Relaxed structures from a DFT study of these cases:
- the sublimation Al2(C9H10NO)2(Me)4(s) → Al2(C9H10NO)2(Me)4(g) (C9H10NO has SMILES [O-]C1CCCc2cccnc21); molecular crystal, 1 formula unit per primitive cell, an ordered model of a disordered crystal
- the sublimation 1/2 Al2(C9H10NO)2(Me)4(s) → AlC11H16NO(g) (C9H10NO has SMILES [O-]C1CCCc2cccnc21); molecular crystal, 1 formula unit per primitive cell, an ordered model of a disordered crystal
- solid Al2(C9H10NO)2(Me)4 (C9H10NO has SMILES [O-]C1CCCc2cccnc21); molecular crystal, 1 formula unit per primitive cell, an ordered model of a disordered crystal
- gaseous Al2(C9H10NO)2(Me)4 (C9H10NO has SMILES [O-]C1CCCc2cccnc21); 1 formula unit per primitive cell, an ordered model of a disordered crystal
- gaseous AlC11H16NO, the monomer of Al2(C9H10NO)2(Me)4 (C9H10NO has SMILES [O-]C1CCCc2cccnc21); 1 formula unit per primitive cell, an ordered model of a disordered crystal

They can include metastable forms, forms that only their symmetry keeps from distorting, and reference structures, such as a clean host or a free molecule. Many lattices were held, and may come from another functional.

The crystal (AlC11H16NO), relaxed in rev-vdW-DF2 with the lattice free:
{"group": "C2", "cell": {"a": 16.646, "b": 8.07, "c": 8.908, "beta": 116.0}, "sites": [["Al", "4c", 0.0741, 0.0005, 0.1765], ["C", "4c", 0.0787, 0.2201, 0.2851], ["C", "4c", 0.0928, 0.7908, 0.3067], ["C", "4c", 0.1227, 0.0442, 0.9068], ["C", "4c", 0.123, 0.9624, 0.7527], ["C", "4c", 0.1288, 0.4972, 0.8093], ["C", "4c", 0.1328, 0.4997, 0.6562], ["C", "4c", 0.2015, 0.0325, 0.7264], ["C", "4c", 0.2076, 0.5073, 0.9584], ["C", "4c", 0.2078, 0.493, 0.1273], ["C", "4c", 0.2122, 0.0221, 0.0556], ["C", "4c", 0.216, 0.5069, 0.6551], ["H", "4c", 0.0366, 0.2219, 0.353], ["H", "4c", 0.0544, 0.3221, 0.1926], ["H", "4c", 0.0592, 0.9874, 0.6428], ["H", "4c", 0.0594, 0.6866, 0.221], ["H", "4c", 0.0623, 0.7972, 0.3946], ["H", "4c", 0.0642, 0.4875, 0.8133], ["H", "4c", 0.0729, 0.4933, 0.5377], ["H", "4c", 0.113, 0.1797, 0.8808], ["H", "4c", 0.129, 0.8268, 0.7708], ["H", "4c", 0.1469, 0.2546, 0.3767], ["H", "4c", 0.155, 0.5726, 0.1319], ["H", "4c", 0.1635, 0.7548, 0.3803], ["H", "4c", 0.1882, 0.3645, 0.14], ["H", "4c", 0.1935, 0.1682, 0.7098], ["H", "4c", 0.1994, 0.9829, 0.6096], ["H", "4c", 0.2226, 0.5033, 0.5384], ["N", "4c", 0.208, 0.017, 0.2031], ["O", "4c", 0.0561, 0.9868, 0.9528]]}

A free molecule (2 Al, 22 C, 32 H, 2 N and 2 O atoms), relaxed in rev-vdW-DF2:
60
pbc="F F F"
H 1.496 -4.595 4.329
H -1.381 4.86 -4.072
H -0.851 -4.216 5.128
H 1.021 4.604 -4.749
H 2.319 -3.285 2.344
H -2.312 3.3 -2.329
H -2.606 -1.921 4.963
H -3.249 -3.417 4.289
H 3.333 3.584 -3.34
H 2.983 2.809 -4.883
H -2.095 -1.901 0.758
H 1.248 -0.037 -2.649
H -3.935 -2.331 2.235
H -4.39 -1.214 3.527
H 3.172 0.586 -3.938
H 4.516 1.502 -3.247
H -3.286 0.05 1.686
H -2.201 0.075 3.095
H 3.072 1.915 -1.153
H 3.391 0.191 -1.451
H 1.828 -3.296 -0.447
H 2.018 -2.081 -1.718
H 0.411 -2.708 -1.328
H 3.244 -0.991 1.979
H 3.164 0.532 1.078
H 2.134 0.287 2.495
H -2.282 3.192 0.168
H -1.954 2.237 1.624
H -0.643 3.123 0.832
H -3.025 0.559 -2.224
H -3.19 -0.602 -0.9
H -1.971 -0.861 -2.154
C 0.83 -3.912 3.803
C -0.764 4.063 -3.656
C -0.48 -3.704 4.236
C 0.569 3.908 -4.036
C 1.289 -3.201 2.699
C -1.291 3.198 -2.702
C -1.319 -2.83 3.539
C 1.338 2.873 -3.496
C -0.783 -2.204 2.406
C 0.702 2.018 -2.587
N 0.495 -2.358 2.024
N -0.563 2.202 -2.176
O -0.682 -0.404 0.877
O 0.745 0.548 -0.737
C -2.711 -2.492 4.021
C 2.811 2.722 -3.797
C -1.584 -1.273 1.525
C 1.389 0.828 -1.96
C -3.525 -1.665 3.016
C 3.418 1.42 -3.256
C -2.673 -0.584 2.344
C 2.891 1.083 -1.857
C 1.369 -2.388 -0.876
C 2.55 -0.218 1.603
C -1.546 2.514 0.638
C -2.448 -0.08 -1.531
Al 1.078 -0.955 0.483
Al -1.083 0.943 -0.495

A free molecule (1 Al, 11 C, 16 H, 1 N and 1 O atoms), relaxed in rev-vdW-DF2:
30
pbc="F F F"
H 0.887 -2.798 2.758
H 1.961 -3.262 0.542
H -0.56 -0.753 2.99
H 1.219 -2.603 -2.148
H 2.819 -2.036 -1.676
H 1.043 1.487 -1.081
H 2.415 0.186 -2.541
H 1.74 -0.907 -3.753
H 0.127 0.953 -3.306
H -0.58 -0.553 -2.681
H -0.607 2.767 2.977
H -1.127 3.916 1.739
H 0.457 3.134 1.603
H -3.349 0.688 2.418
H -4.003 1.667 1.102
H -3.543 -0.017 0.796
O -1.02 1.423 -0.876
C 0.768 -2.107 1.923
C 1.372 -2.353 0.689
C -0.025 -0.975 2.065
C 1.214 -1.451 -0.368
C 0.441 -0.309 -0.125
N -0.188 -0.106 1.053
C 1.763 -1.726 -1.749
C 0.182 0.774 -1.16
C 1.608 -0.547 -2.721
C 0.257 0.157 -2.558
C -0.595 2.961 1.889
C -3.248 0.897 1.338
Al -1.43 1.493 0.862
